Relaxed crystal structures

BaSrTh2O6 (Pmc21), relaxed in r2SCAN:
{"group": "Pmc2_1", "cell": {"a": 8.914, "b": 6.226, "c": 6.35}, "sites": [["Sr", "2a", 0, 0.7389, 0.045], ["Ba", "2b", 0.5, 0.7604, 0.9642], ["Th", "4c", 0.2438, 0.2487, 0.0013], ["O", "2a", 0, 0.8688, 0.4463], ["O", "2b", 0.5, 0.66, 0.53], ["O", "4c", 0.1842, 0.452, 0.2986], ["O", "4c", 0.2965, 0.0521, 0.7002]]}

BaSrGe2O6 (C2/c), relaxed in r2SCAN:
{"group": "C2/c", "cell": {"a": 10.864, "b": 10.664, "c": 5.542, "beta": 99.76}, "sites": [["Sr", "4e", 0, 0.8973, 0.25], ["Ba", "4e", 0, 0.3218, 0.25], ["Ge", "8f", 0.2802, 0.0898, 0.2296], ["O", "8f", 0.1197, 0.0923, 0.1765], ["O", "8f", 0.3608, 0.2259, 0.3037], ["O", "8f", 0.3417, 0.0181, -0.0224]]}
